Relaxed structures: P-3m1 MgCl2(0001) on Fm-3m KCl(110)

10 cells of MgCl2(0001) on 4 of KCl(110), with [1-100] along [001]; the film is strained by −0.3% and −2.3% in the plane and +2.1% along its normal. The learned potential PET-MAD placed the film on the substrate, for up to three pairs of terminations. DFT then relaxed up to 6 Å on each side of the interface, with the rest of the substrate held and the rest of the film rigid, and the same atoms of each slab alone.

The interface (116 Cl, 36 K and 40 Mg atoms), relaxed in r2SCAN+rVV10:
192
Lattice="0 6.2403 0 -17.6503 0 0 0 0 56" pbc="T T F"
Cl -17.643 3.118 7.457
Cl -13.23 3.118 7.457
Cl -8.818 3.118 7.457
Cl -4.405 3.118 7.457
K -13.242 6.239 7.51
K -8.829 6.239 7.51
K -4.417 6.239 7.51
K -0.004 6.239 7.51
Cl -15.445 0.002 9.595
Cl -11.033 0.002 9.595
Cl -6.62 0.002 9.595
Cl -2.208 0.002 9.595
K -15.439 3.123 9.586
K -11.027 3.123 9.586
K -6.614 3.123 9.586
K -2.202 3.123 9.586
K -13.238 0 11.828
K -8.825 0 11.828
K -4.413 0 11.828
K 0 0 11.828
Cl -13.238 3.12 11.828
Cl -8.825 3.12 11.828
Cl -4.413 3.12 11.828
Cl 0 3.12 11.828
Cl -15.444 0 14.035
Cl -11.031 0 14.035
Cl -6.619 0 14.035
Cl -2.206 0 14.035
K -15.444 3.12 14.035
K -11.031 3.12 14.035
K -6.619 3.12 14.035
K -2.206 3.12 14.035
K -13.238 0 16.241
K -8.825 0 16.241
K -4.413 0 16.241
K 0 0 16.241
Cl -13.238 3.12 16.241
Cl -8.825 3.12 16.241
Cl -4.413 3.12 16.241
Cl 0 3.12 16.241
Cl -15.444 0 18.447
Cl -11.031 0 18.447
Cl -6.619 0 18.447
Cl -2.206 0 18.447
K -15.444 3.12 18.447
K -11.031 3.12 18.447
K -6.619 3.12 18.447
K -2.206 3.12 18.447
K -4.413 0.001 20.65
K 0.001 0.002 20.649
Cl -13.238 3.129 20.643
Cl -8.825 3.127 20.644
Cl -4.413 3.121 20.641
Cl 0 3.123 20.64
K -13.237 0.009 20.653
K -8.826 0.007 20.654
Cl -15.445 0.014 22.89
Cl -11.032 0.031 22.896
Cl -6.617 0.01 22.892
K -15.447 3.134 22.882
K -6.615 3.13 22.884
K -2.205 3.114 22.878
K -11.032 3.15 22.885
Cl -2.205 6.233 22.886
K -13.242 0.039 25.003
K -8.822 0.035 25.003
Cl -4.404 3.101 24.99
Cl -0.005 3.103 24.99
Cl -13.244 3.173 24.987
Cl -8.82 3.171 24.988
K -4.408 6.234 24.996
K -0.001 6.237 24.996
Cl -2.18 1.62 28.034
Cl -16.285 1.608 28.054
Cl -12.76 1.587 28.091
Cl -9.249 1.585 28.093
Cl -5.723 1.605 28.056
Cl -11.005 4.745 28.078
Cl -14.537 4.764 28.077
Cl -7.473 4.76 28.078
Cl -3.942 4.788 28.082
Cl -0.417 4.79 28.082
Mg -14.535 2.666 29.436
Mg -7.474 2.663 29.438
Mg -3.945 2.676 29.409
Mg -0.414 2.677 29.407
Mg -11.005 2.657 29.458
Mg -16.295 5.801 29.492
Mg -12.768 5.779 29.502
Mg -9.242 5.777 29.503
Mg -5.714 5.799 29.493
Mg -2.18 5.814 29.49
Cl -16.304 3.705 30.829
Cl -12.774 3.696 30.849
Cl -9.235 3.694 30.849
Cl -5.705 3.704 30.831
Cl -2.179 3.71 30.82
Cl -14.537 0.604 30.871
Cl -11.005 0.588 30.882
Cl -7.474 0.601 30.873
Cl -3.944 0.625 30.855
Cl -0.415 0.626 30.854
Cl -16.293 1.665 33.962
Cl -12.762 1.665 33.962
Cl -9.232 1.665 33.962
Cl -5.702 1.665 33.962
Cl -2.172 1.665 33.962
Cl -14.527 4.785 33.962
Cl -10.997 4.785 33.962
Cl -7.467 4.785 33.962
Cl -3.937 4.785 33.962
Cl -0.407 4.785 33.962
Mg -14.527 2.71 35.352
Mg -10.998 2.71 35.352
Mg -7.467 2.71 35.352
Mg -3.937 2.71 35.352
Mg -0.407 2.71 35.352
Mg -16.293 5.83 35.352
Mg -12.762 5.83 35.352
Mg -9.232 5.83 35.352
Mg -5.702 5.83 35.352
Mg -2.172 5.83 35.352
Cl -14.528 0.635 36.742
Cl -10.998 0.635 36.742
Cl -7.468 0.635 36.742
Cl -3.938 0.635 36.742
Cl -0.407 0.635 36.742
Cl -16.293 3.755 36.742
Cl -12.763 3.755 36.742
Cl -9.233 3.755 36.742
Cl -5.702 3.755 36.742
Cl -2.172 3.755 36.742
Cl -16.293 1.665 39.928
Cl -12.762 1.665 39.928
Cl -9.232 1.665 39.928
Cl -5.702 1.665 39.928
Cl -2.172 1.665 39.928
Cl -14.527 4.785 39.928
Cl -10.997 4.785 39.928
Cl -7.467 4.785 39.928
Cl -3.937 4.785 39.928
Cl -0.407 4.785 39.928
Mg -14.527 2.71 41.319
Mg -10.998 2.71 41.319
Mg -7.467 2.71 41.319
Mg -3.937 2.71 41.319
Mg -0.407 2.71 41.319
Mg -16.293 5.83 41.319
Mg -12.762 5.83 41.319
Mg -9.232 5.83 41.319
Mg -5.702 5.83 41.319
Mg -2.172 5.83 41.319
Cl -14.528 0.635 42.709
Cl -10.998 0.635 42.709
Cl -7.468 0.635 42.709
Cl -3.938 0.635 42.709
Cl -0.407 0.635 42.709
Cl -16.293 3.755 42.709
Cl -12.763 3.755 42.709
Cl -9.233 3.755 42.709
Cl -5.702 3.755 42.709
Cl -2.172 3.755 42.709
Cl -16.29 1.694 45.777
Cl -12.76 1.694 45.777
Cl -9.23 1.694 45.777
Cl -5.7 1.694 45.777
Cl -2.17 1.694 45.777
Cl -14.525 4.814 45.777
Cl -10.995 4.814 45.777
Cl -7.465 4.814 45.777
Cl -3.935 4.814 45.777
Cl -0.405 4.814 45.777
Mg -14.528 2.737 47.158
Mg -10.998 2.737 47.158
Mg -7.467 2.737 47.158
Mg -3.937 2.737 47.158
Mg -0.407 2.737 47.158
Mg -16.293 5.857 47.158
Mg -12.762 5.857 47.158
Mg -9.232 5.857 47.158
Mg -5.702 5.857 47.158
Mg -2.172 5.857 47.158
Cl -14.525 0.663 48.554
Cl -10.995 0.663 48.554
Cl -7.465 0.663 48.554
Cl -3.935 0.663 48.554
Cl -0.405 0.663 48.554
Cl -16.29 3.783 48.554
Cl -12.76 3.783 48.554
Cl -9.23 3.783 48.554
Cl -5.7 3.783 48.554
Cl -2.17 3.783 48.554

The strained slab of P-3m1 MgCl2(0001) alone (80 Cl and 40 Mg atoms), relaxed in r2SCAN+rVV10:
120
Lattice="0 6.2403 0 -17.6503 0 0 0 0 33.6" pbc="T T F"
Cl -16.284 1.624 6.568
Cl -12.753 1.624 6.568
Cl -9.223 1.624 6.568
Cl -5.693 1.624 6.568
Cl -2.163 1.624 6.568
Cl -14.518 4.744 6.568
Cl -10.988 4.744 6.568
Cl -7.458 4.744 6.568
Cl -3.928 4.744 6.568
Cl -0.398 4.744 6.568
Mg -14.519 2.671 7.961
Mg -10.989 2.671 7.961
Mg -7.459 2.671 7.961
Mg -3.929 2.671 7.961
Mg -0.399 2.671 7.961
Mg -16.284 5.791 7.961
Mg -12.754 5.791 7.961
Mg -9.224 5.791 7.961
Mg -5.694 5.791 7.961
Mg -2.164 5.791 7.961
Cl -14.518 0.593 9.345
Cl -10.988 0.593 9.345
Cl -7.458 0.593 9.345
Cl -3.928 0.593 9.345
Cl -0.398 0.593 9.345
Cl -16.283 3.713 9.345
Cl -12.753 3.713 9.345
Cl -9.223 3.713 9.345
Cl -5.693 3.713 9.345
Cl -2.163 3.713 9.345
Cl -16.279 1.657 12.44
Cl -12.749 1.657 12.44
Cl -9.219 1.657 12.44
Cl -5.689 1.657 12.44
Cl -2.159 1.657 12.44
Cl -14.514 4.777 12.44
Cl -10.984 4.777 12.44
Cl -7.454 4.777 12.44
Cl -3.924 4.777 12.44
Cl -0.394 4.777 12.44
Mg -14.514 2.702 13.83
Mg -10.984 2.702 13.83
Mg -7.454 2.702 13.83
Mg -3.924 2.702 13.83
Mg -0.394 2.702 13.83
Mg -16.279 5.822 13.83
Mg -12.749 5.822 13.83
Mg -9.219 5.822 13.83
Mg -5.689 5.822 13.83
Mg -2.159 5.822 13.83
Cl -14.514 0.627 15.22
Cl -10.984 0.627 15.22
Cl -7.454 0.627 15.22
Cl -3.924 0.627 15.22
Cl -0.394 0.627 15.22
Cl -16.279 3.747 15.22
Cl -12.749 3.747 15.22
Cl -9.219 3.747 15.22
Cl -5.689 3.747 15.22
Cl -2.159 3.747 15.22
Cl -16.279 1.657 18.407
Cl -12.749 1.657 18.407
Cl -9.219 1.657 18.407
Cl -5.689 1.657 18.407
Cl -2.159 1.657 18.407
Cl -14.514 4.777 18.407
Cl -10.984 4.777 18.407
Cl -7.454 4.777 18.407
Cl -3.924 4.777 18.407
Cl -0.394 4.777 18.407
Mg -14.514 2.702 19.797
Mg -10.984 2.702 19.797
Mg -7.454 2.702 19.797
Mg -3.924 2.702 19.797
Mg -0.394 2.702 19.797
Mg -16.279 5.822 19.797
Mg -12.749 5.822 19.797
Mg -9.219 5.822 19.797
Mg -5.689 5.822 19.797
Mg -2.159 5.822 19.797
Cl -14.514 0.627 21.187
Cl -10.984 0.627 21.187
Cl -7.454 0.627 21.187
Cl -3.924 0.627 21.187
Cl -0.394 0.627 21.187
Cl -16.279 3.747 21.187
Cl -12.749 3.747 21.187
Cl -9.219 3.747 21.187
Cl -5.689 3.747 21.187
Cl -2.159 3.747 21.187
Cl -16.277 1.686 24.256
Cl -12.747 1.686 24.256
Cl -9.217 1.686 24.256
Cl -5.687 1.686 24.256
Cl -2.157 1.686 24.256
Cl -14.512 4.806 24.256
Cl -10.982 4.806 24.256
Cl -7.452 4.806 24.256
Cl -3.922 4.806 24.256
Cl -0.392 4.806 24.256
Mg -14.514 2.729 25.637
Mg -10.984 2.729 25.637
Mg -7.454 2.729 25.637
Mg -3.924 2.729 25.637
Mg -0.394 2.729 25.637
Mg -16.279 5.849 25.637
Mg -12.749 5.849 25.637
Mg -9.219 5.849 25.637
Mg -5.689 5.849 25.637
Mg -2.159 5.849 25.637
Cl -14.511 0.654 27.032
Cl -10.982 0.654 27.032
Cl -7.451 0.654 27.032
Cl -3.921 0.654 27.032
Cl -0.391 0.654 27.032
Cl -16.277 3.775 27.032
Cl -12.746 3.775 27.032
Cl -9.216 3.775 27.032
Cl -5.686 3.775 27.032
Cl -2.156 3.775 27.032
